Relaxed structures from a DFT study of the reaction Ge (second layer) + Si (top layer) → Ge (top layer) + Si (second layer) (direct exchange between the top two layers; the two bonded atoms swap places directly, with no adatom or vacancy to help) on Cl-covered Si(001)-2×1, strained by −1.5% in its plane

They can include metastable forms and reference structures, such as a clean host or a free molecule. Learned potentials proposed many of the starting structures, and made any amorphous part.

A slab (Cl16GeH32Si111), relaxed in r2SCAN+rVV10 with the first 64 atoms held:
160
Lattice="15.1441 0 0 0 15.1441 0 0 0 25" pbc="T T F"
H 1.893 0.771 6
H 5.679 0.771 6
H 9.465 0.771 6
H 13.251 0.771 6
H 1.893 3.015 6
H 5.679 3.015 6
H 9.465 3.015 6
H 13.251 3.015 6
H 1.893 4.557 6
H 5.679 4.557 6
H 9.465 4.557 6
H 13.251 4.557 6
H 1.893 6.801 6
H 5.679 6.801 6
H 9.465 6.801 6
H 13.251 6.801 6
H 1.893 8.343 6
H 5.679 8.343 6
H 9.465 8.343 6
H 13.251 8.343 6
H 1.893 10.587 6
H 5.679 10.587 6
H 9.465 10.587 6
H 13.251 10.587 6
H 1.893 12.129 6
H 5.679 12.129 6
H 9.465 12.129 6
H 13.251 12.129 6
H 1.893 14.373 6
H 5.679 14.373 6
H 9.465 14.373 6
H 13.251 14.373 6
Si 1.893 1.893 6.98
Si 5.679 1.893 6.98
Si 9.465 1.893 6.98
Si 13.251 1.893 6.98
Si 1.893 5.679 6.98
Si 5.679 5.679 6.98
Si 9.465 5.679 6.98
Si 13.251 5.679 6.98
Si 1.893 9.465 6.98
Si 5.679 9.465 6.98
Si 9.465 9.465 6.98
Si 13.251 9.465 6.98
Si 1.893 13.251 6.98
Si 5.679 13.251 6.98
Si 9.465 13.251 6.98
Si 13.251 13.251 6.98
Si 0 1.893 8.354
Si 3.786 1.893 8.354
Si 7.572 1.893 8.354
Si 11.358 1.893 8.354
Si 0 5.679 8.354
Si 3.786 5.679 8.354
Si 7.572 5.679 8.354
Si 11.358 5.679 8.354
Si 0 9.465 8.354
Si 3.786 9.465 8.354
Si 7.572 9.465 8.354
Si 11.358 9.465 8.354
Si 0 13.251 8.354
Si 3.786 13.251 8.354
Si 7.572 13.251 8.354
Si 11.358 13.251 8.354
Si 3.815 0 9.725
Si 7.543 0 9.726
Si 11.388 0 9.725
Si 15.115 0 9.726
Si 3.814 3.785 9.725
Si 7.544 3.786 9.726
Si 11.389 3.786 9.725
Si 15.116 3.786 9.725
Si 3.815 7.572 9.727
Si 7.543 7.572 9.727
Si 11.385 7.572 9.728
Si 15.114 7.572 9.726
Si 3.814 11.359 9.725
Si 7.544 11.358 9.726
Si 11.389 11.358 9.725
Si 15.116 11.359 9.725
Si 1.893 0 11.028
Si 9.466 0 11.027
Si 1.893 3.786 11.028
Si 9.468 3.786 11.028
Si 1.892 7.572 11.028
Si 9.462 7.572 11.034
Si 1.893 11.358 11.028
Si 9.468 11.358 11.028
Si 5.678 0 11.169
Si 13.251 0 11.169
Si 5.678 3.784 11.167
Si 13.253 3.784 11.168
Si 5.68 7.572 11.171
Si 13.25 7.572 11.171
Si 5.678 11.361 11.167
Si 13.253 11.36 11.168
Si 1.893 1.893 12.369
Si 9.466 1.892 12.369
Si 1.892 5.679 12.369
Si 9.464 5.676 12.374
Si 1.892 9.465 12.369
Si 9.464 9.468 12.374
Si 1.893 13.251 12.369
Si 9.466 13.252 12.368
Si 5.678 1.892 12.577
Si 13.252 1.893 12.577
Si 5.673 5.675 12.574
Si 13.252 5.676 12.576
Si 5.673 9.469 12.575
Si 13.252 9.468 12.576
Si 5.678 13.252 12.577
Si 13.252 13.251 12.577
Si 7.645 5.643 13.848
Si 7.645 9.501 13.848
Si 0.082 1.893 13.854
Si 3.704 1.893 13.854
Si 7.654 1.887 13.852
Si 11.277 1.893 13.853
Si 0.081 5.679 13.854
Si 3.702 5.678 13.854
Si 11.281 5.673 13.855
Si 0.081 9.465 13.854
Si 3.702 9.466 13.854
Si 11.281 9.472 13.856
Si 0.082 13.251 13.854
Si 3.704 13.251 13.854
Si 7.654 13.257 13.852
Si 11.277 13.252 13.853
Si 0.689 0 15.088
Si 3.097 0 15.088
Si 8.263 0 15.087
Si 10.67 0 15.087
Si 0.689 3.786 15.088
Si 3.097 3.786 15.089
Si 8.26 3.769 15.094
Si 10.668 3.782 15.092
Si 0.691 7.572 15.087
Si 3.099 7.572 15.088
Ge 8.277 7.572 15.093
Si 10.724 7.572 15.099
Si 0.689 11.358 15.088
Si 3.097 11.359 15.089
Si 8.26 11.375 15.094
Si 10.668 11.362 15.092
Cl 3.807 0.001 17.018
Cl 7.551 -0.001 17.016
Cl 11.38 0.001 17.018
Cl 15.124 -0.001 17.018
Cl 3.806 3.787 17.019
Cl 7.55 3.775 17.022
Cl 11.379 3.784 17.021
Cl 15.123 3.785 17.018
Cl 3.807 7.573 17.016
Cl 11.439 7.573 17.021
Cl 15.137 7.571 17.022
Cl 3.805 11.359 17.019
Cl 7.549 11.368 17.021
Cl 11.378 11.362 17.021
Cl 15.123 11.358 17.018
Cl 7.539 7.571 17.126

A slab (Cl16GeH32Si111), relaxed in r2SCAN+rVV10 with the first 64 atoms held:
160
Lattice="15.1441 0 0 0 15.1441 0 0 0 25" pbc="T T F"
H 1.893 0.771 6
H 5.679 0.771 6
H 9.465 0.771 6
H 13.251 0.771 6
H 1.893 3.015 6
H 5.679 3.015 6
H 9.465 3.015 6
H 13.251 3.015 6
H 1.893 4.557 6
H 5.679 4.557 6
H 9.465 4.557 6
H 13.251 4.557 6
H 1.893 6.801 6
H 5.679 6.801 6
H 9.465 6.801 6
H 13.251 6.801 6
H 1.893 8.343 6
H 5.679 8.343 6
H 9.465 8.343 6
H 13.251 8.343 6
H 1.893 10.587 6
H 5.679 10.587 6
H 9.465 10.587 6
H 13.251 10.587 6
H 1.893 12.129 6
H 5.679 12.129 6
H 9.465 12.129 6
H 13.251 12.129 6
H 1.893 14.373 6
H 5.679 14.373 6
H 9.465 14.373 6
H 13.251 14.373 6
Si 1.893 1.893 6.98
Si 5.679 1.893 6.98
Si 9.465 1.893 6.98
Si 13.251 1.893 6.98
Si 1.893 5.679 6.98
Si 5.679 5.679 6.98
Si 9.465 5.679 6.98
Si 13.251 5.679 6.98
Si 1.893 9.465 6.98
Si 5.679 9.465 6.98
Si 9.465 9.465 6.98
Si 13.251 9.465 6.98
Si 1.893 13.251 6.98
Si 5.679 13.251 6.98
Si 9.465 13.251 6.98
Si 13.251 13.251 6.98
Si 0 1.893 8.354
Si 3.786 1.893 8.354
Si 7.572 1.893 8.354
Si 11.358 1.893 8.354
Si 0 5.679 8.354
Si 3.786 5.679 8.354
Si 7.572 5.679 8.354
Si 11.358 5.679 8.354
Si 0 9.465 8.354
Si 3.786 9.465 8.354
Si 7.572 9.465 8.354
Si 11.358 9.465 8.354
Si 0 13.251 8.354
Si 3.786 13.251 8.354
Si 7.572 13.251 8.354
Si 11.358 13.251 8.354
Si 3.814 -0.001 9.725
Si 7.544 0 9.726
Si 11.389 0 9.725
Si 15.116 0 9.725
Si 3.815 3.786 9.727
Si 7.543 3.786 9.727
Si 11.385 3.786 9.729
Si 15.114 3.786 9.726
Si 3.814 7.573 9.725
Si 7.544 7.572 9.726
Si 11.389 7.572 9.725
Si 15.116 7.573 9.725
Si 3.815 11.358 9.726
Si 7.543 11.358 9.726
Si 11.388 11.358 9.725
Si 15.115 11.358 9.726
Si 1.893 0 11.027
Si 9.468 0 11.028
Si 1.892 3.786 11.028
Si 9.462 3.786 11.034
Si 1.893 7.572 11.027
Si 9.468 7.572 11.028
Si 1.893 11.358 11.028
Si 9.466 11.358 11.026
Si 5.681 3.786 11.17
Si 13.25 3.786 11.171
Si 5.678 7.575 11.167
Si 13.253 7.574 11.168
Si 5.679 11.358 11.169
Si 13.252 11.358 11.169
Si 5.678 15.142 11.167
Si 13.253 15.143 11.168
Si 1.892 1.893 12.368
Si 9.464 1.89 12.374
Si 1.892 5.679 12.369
Si 9.464 5.682 12.374
Si 1.893 9.465 12.369
Si 9.466 9.466 12.368
Si 1.893 13.251 12.369
Si 9.466 13.25 12.368
Si 5.673 1.889 12.574
Si 13.253 1.89 12.575
Si 5.673 5.683 12.574
Si 13.252 5.682 12.576
Si 5.678 9.466 12.577
Si 13.252 9.465 12.577
Si 5.678 13.25 12.577
Si 13.252 13.251 12.577
Si 7.644 1.857 13.848
Si 7.645 5.715 13.848
Si 0.081 1.893 13.854
Si 3.702 1.892 13.854
Si 11.281 1.887 13.856
Si 0.081 5.679 13.855
Si 3.702 5.679 13.854
Si 11.281 5.686 13.855
Si 0.081 9.465 13.854
Si 3.704 9.466 13.854
Si 7.654 9.471 13.852
Si 11.277 9.466 13.853
Si 7.654 13.245 13.851
Si 0.082 13.251 13.854
Si 3.704 13.251 13.854
Si 11.278 13.251 13.853
Si 0.69 -0.001 15.088
Si 3.097 0 15.089
Si 0.691 3.786 15.088
Si 3.099 3.786 15.088
Ge 8.277 3.786 15.093
Si 10.724 3.786 15.099
Si 0.689 7.572 15.089
Si 3.097 7.573 15.088
Si 8.261 7.589 15.094
Si 10.669 7.576 15.091
Si 0.688 11.358 15.088
Si 3.097 11.358 15.087
Si 8.263 11.358 15.086
Si 10.67 11.358 15.087
Si 8.26 15.127 15.095
Si 10.669 15.14 15.092
Cl 3.808 0 17.018
Cl 15.123 -0.001 17.017
Cl 3.807 3.789 17.016
Cl 11.439 3.787 17.022
Cl 15.136 3.785 17.022
Cl 3.807 7.571 17.017
Cl 7.55 7.58 17.021
Cl 11.381 7.576 17.021
Cl 15.123 7.571 17.019
Cl 3.805 11.361 17.018
Cl 7.552 11.357 17.016
Cl 11.38 11.359 17.017
Cl 15.124 11.358 17.019
Cl 7.549 15.134 17.021
Cl 11.38 15.141 17.021
Cl 7.54 3.785 17.126

A slab (Cl16GeH32Si111), relaxed in r2SCAN+rVV10 with the first 64 atoms held:
160
Lattice="15.1441 0 0 0 15.1441 0 0 0 25" pbc="T T F"
H 1.893 0.771 6
H 5.679 0.771 6
H 9.465 0.771 6
H 13.251 0.771 6
H 1.893 3.015 6
H 5.679 3.015 6
H 9.465 3.015 6
H 13.251 3.015 6
H 1.893 4.557 6
H 5.679 4.557 6
H 9.465 4.557 6
H 13.251 4.557 6
H 1.893 6.801 6
H 5.679 6.801 6
H 9.465 6.801 6
H 13.251 6.801 6
H 1.893 8.343 6
H 5.679 8.343 6
H 9.465 8.343 6
H 13.251 8.343 6
H 1.893 10.587 6
H 5.679 10.587 6
H 9.465 10.587 6
H 13.251 10.587 6
H 1.893 12.129 6
H 5.679 12.129 6
H 9.465 12.129 6
H 13.251 12.129 6
H 1.893 14.373 6
H 5.679 14.373 6
H 9.465 14.373 6
H 13.251 14.373 6
Si 1.893 1.893 6.98
Si 5.679 1.893 6.98
Si 9.465 1.893 6.98
Si 13.251 1.893 6.98
Si 1.893 5.679 6.98
Si 5.679 5.679 6.98
Si 9.465 5.679 6.98
Si 13.251 5.679 6.98
Si 1.893 9.465 6.98
Si 5.679 9.465 6.98
Si 9.465 9.465 6.98
Si 13.251 9.465 6.98
Si 1.893 13.251 6.98
Si 5.679 13.251 6.98
Si 9.465 13.251 6.98
Si 13.251 13.251 6.98
Si 0 1.893 8.354
Si 3.786 1.893 8.354
Si 7.572 1.893 8.354
Si 11.358 1.893 8.354
Si 0 5.679 8.354
Si 3.786 5.679 8.354
Si 7.572 5.679 8.354
Si 11.358 5.679 8.354
Si 0 9.465 8.354
Si 3.786 9.465 8.354
Si 7.572 9.465 8.354
Si 11.358 9.465 8.354
Si 0 13.251 8.354
Si 3.786 13.251 8.354
Si 7.572 13.251 8.354
Si 11.358 13.251 8.354
Si 3.817 0 9.726
Si 7.544 0 9.726
Si 11.388 0 9.726
Si 15.116 0 9.725
Si 3.813 3.785 9.724
Si 7.543 3.786 9.727
Si 11.387 3.785 9.726
Si 15.113 3.786 9.726
Si 3.813 7.573 9.725
Si 7.543 7.572 9.727
Si 11.387 7.573 9.726
Si 15.113 7.572 9.726
Si 3.817 11.358 9.726
Si 7.544 11.358 9.726
Si 11.388 11.358 9.726
Si 15.116 11.358 9.725
Si 1.894 0 11.027
Si 9.466 0.002 11.029
Si 1.891 3.786 11.027
Si 9.466 3.785 11.029
Si 1.891 7.573 11.027
Si 9.466 7.572 11.029
Si 1.894 11.359 11.028
Si 9.466 11.356 11.029
Si 5.681 0.001 11.171
Si 13.253 0 11.168
Si 5.676 3.783 11.166
Si 13.25 3.787 11.171
Si 5.676 7.575 11.167
Si 13.25 7.571 11.171
Si 5.681 11.357 11.171
Si 13.253 11.359 11.168
Si 1.893 1.893 12.368
Si 9.466 1.894 12.373
Si 1.883 5.679 12.367
Si 9.475 5.679 12.365
Si 1.893 9.465 12.368
Si 9.466 9.464 12.372
Si 1.894 13.251 12.369
Si 9.467 13.251 12.368
Si 5.681 1.894 12.58
Si 13.253 1.892 12.576
Si 5.653 5.679 12.562
Si 13.249 5.679 12.581
Si 5.681 9.464 12.58
Si 13.253 9.466 12.576
Si 5.68 13.251 12.577
Si 13.253 13.251 12.576
Si 3.693 5.679 13.848
Si 0.082 1.893 13.854
Si 3.704 1.893 13.853
Si 7.655 1.886 13.86
Si 11.281 1.891 13.854
Si 0.078 5.679 13.857
Ge 7.635 5.679 13.884
Si 11.275 5.679 13.856
Si 0.082 9.465 13.854
Si 3.704 9.466 13.853
Si 7.655 9.472 13.86
Si 11.281 9.467 13.854
Si 0.083 13.251 13.853
Si 3.706 13.251 13.854
Si 7.655 13.251 13.851
Si 11.279 13.251 13.852
Si 0.69 0 15.088
Si 3.098 0 15.088
Si 10.672 -0.001 15.088
Si 0.689 3.785 15.089
Si 3.097 3.786 15.085
Si 8.276 3.755 15.117
Si 10.681 3.782 15.093
Si 0.69 7.573 15.089
Si 3.097 7.573 15.085
Si 8.276 7.603 15.117
Si 10.681 7.577 15.093
Si 0.689 11.358 15.088
Si 3.098 11.358 15.088
Si 8.264 11.365 15.087
Si 10.672 11.36 15.087
Si 8.264 15.137 15.088
Cl 3.808 0.003 17.018
Cl 11.381 -0.001 17.018
Cl 15.125 -0.001 17.018
Cl 3.817 3.79 17.012
Cl 11.407 3.787 17.018
Cl 15.131 3.783 17.022
Cl 3.818 7.57 17.011
Cl 11.409 7.573 17.017
Cl 15.132 7.574 17.023
Cl 3.806 11.357 17.019
Cl 7.554 11.366 17.018
Cl 11.381 11.359 17.018
Cl 15.124 11.358 17.018
Cl 7.554 15.134 17.018
Cl 7.583 3.754 17.052
Cl 7.584 7.602 17.053
